Relaxed structures from a DFT study of interstitial H in amorphous In-Ga-Zn oxide (In:Ga:Zn = 5:1:6)

They can include metastable forms and reference structures, such as a clean host or a free molecule. Learned potentials proposed many of the starting structures, and made any amorphous part.

A periodic cell (Ga6In30O90Zn36), relaxed in r2SCAN:
162
Lattice="12.7649 0 0 0 12.7649 0 0 0 12.7649" pbc="T T T"
Zn 3.407 10.001 0.122
Ga 5.015 0.082 0.153
O 2.939 4.371 0.202
Zn 7.169 8.176 0.247
O 7.46 10.187 0.229
Ga 1.857 12.676 0.322
O 8.606 6.852 0.477
Zn 10.3 7.777 0.477
O 9.379 12.491 0.45
Zn 3.527 2.636 0.628
Zn 9.055 2.432 0.737
O 5.509 2.866 0.739
O 5.13 6.545 0.749
Zn 5.856 4.766 0.768
O 12.742 4.838 0.904
O 9.608 4.318 1.002
O 11.052 2.034 1.107
Ga 11.342 3.844 1.518
O 10.116 9.509 1.536
Zn 1.867 4.672 1.734
O 2.185 6.717 1.65
In 0.154 7.054 1.85
O 0.565 9.232 1.803
O 4.04 9.473 1.878
In 5.923 10.498 1.892
O 11.86 12.27 1.909
O 5.389 0.128 2.002
O 2.084 12.031 2.006
O 8.053 1.531 2.063
O 6.772 8.507 2.183
Zn 6.203 1.966 2.273
In 8.865 5.821 2.344
O 10.868 6.643 2.275
Zn 8.672 12.453 2.334
O 2.69 2.234 2.407
Ga 5.736 7.009 2.417
O 6.805 5.409 2.548
In 11.809 10.409 2.746
Zn 8.614 9.19 2.856
In 3.525 0.349 3.012
In 2.436 10.096 3.025
In 11.617 1.187 3.079
O 7.674 10.966 3.163
O 11.707 3.346 3.29
Zn 2.848 6.683 3.509
O 1.93 4.843 3.71
Zn 8.53 2.196 3.829
O 8.961 4.146 3.859
O 4.756 6.832 3.893
O 8.731 7.468 3.91
O 9.723 0.602 3.977
O 6.593 2.746 4.12
O 0.224 7.215 4.074
O 3.842 11.298 4.051
O 0.688 10.534 4.185
In 2.06 2.765 4.32
In 10.85 7.401 4.269
O 10.807 9.518 4.294
Zn 7.058 4.707 4.391
O 0.405 1.155 4.54
O 2.697 8.459 4.498
Ga 10.588 3.922 4.665
O 3.553 1.319 4.912
Zn 0.574 5.388 5.129
Zn 0.869 8.738 5.078
O 11.282 5.494 5.164
Zn 7.35 11.11 5.166
Zn 0.628 12.104 5.293
O 6.065 12.561 5.425
In 4.567 8.22 5.465
In 5.497 1.766 5.578
O 6.543 9.104 5.83
Zn 9.894 12.738 5.827
O 10.512 2.555 5.878
O 1.02 3.484 5.955
O 7.277 5.752 5.998
In 8.107 7.685 6
In 4.082 11.934 5.979
Zn 12.423 2.036 6.16
O 9.012 10.928 6.171
O 11.697 12.02 6.283
O 10.2 7.857 6.396
In 10.991 9.938 6.363
O 4.212 6.487 6.551
O 1.99 11.902 6.669
O 5.062 3.284 6.806
Zn 5.599 5.167 6.828
O 4.149 9.926 6.837
O 0.317 9.142 6.901
Zn 11.117 6.195 7.009
O 0.322 5.786 7.168
In 2.194 9.946 7.723
O 4.152 0.452 7.758
Zn 10.402 3.134 7.766
O 9.678 0.295 7.856
O 9.908 5.05 7.896
Zn 0.429 7.478 8.045
In 6.011 9.637 7.971
O 6.97 11.986 8.027
O 12.21 2.491 8.112
In 1.058 3.936 8.054
Ga 2.27 0.142 8.283
O 8.024 9.007 8.332
Zn 11.533 12.429 8.256
In 8.779 11.012 8.424
In 7.902 1.125 8.526
Zn 8.046 4.784 8.452
In 3.742 6.537 8.546
O 10.83 10.463 8.487
In 4.254 2.672 8.633
O 2.948 4.568 8.637
O 2.213 8.011 8.616
O 6.182 4.932 8.709
O 2.136 1.925 8.779
O 8.827 2.935 8.908
O 5.272 7.918 8.887
Zn 5.347 12.432 9.114
O 2.707 11.309 9.214
O 0.406 12.626 9.198
O 6.103 1.619 9.338
O 11.682 7.242 9.283
Zn 10.271 5.995 9.591
O 5.479 10.599 9.835
In 11.278 9.16 10.017
O 8.395 6.212 10.06
Zn 8.181 8.194 10.085
In 0.258 1.778 10.168
O 0.703 3.854 10.366
Zn 1.203 11.301 10.42
In 6.185 6.091 10.46
O 0.52 9.416 10.452
Zn 9.933 2.903 10.616
Zn 1.852 7.994 10.556
Zn 4.824 8.826 10.581
O 8.488 11.497 10.578
O 4.286 3.025 10.694
O 4.127 6.124 10.657
O 11.053 1.377 10.804
In 2.775 4.478 10.866
O 10.589 4.755 11.106
O 6.563 8.066 11.221
O 9.686 8.731 11.248
In 6.248 2.627 11.34
O 1.584 6.281 11.322
Zn 6.62 10.916 11.366
In 12.517 5.457 11.611
Zn 8.314 0.347 11.666
O 8.401 2.275 11.683
O 3.313 8.519 11.711
O 6.34 0.486 11.775
O 6.905 4.642 11.841
O 11.48 10.931 11.892
Zn 8.795 5.304 11.994
O 0.621 0.827 12.132
O 1.791 10.99 12.267
In 9.449 10.507 12.445
In 11.41 0.278 12.629
O 12.127 7.55 12.604
In 0.181 9.599 12.575
O 3.394 0.845 12.657
Zn 3.343 6.751 12.736
O 5.021 11.039 12.696
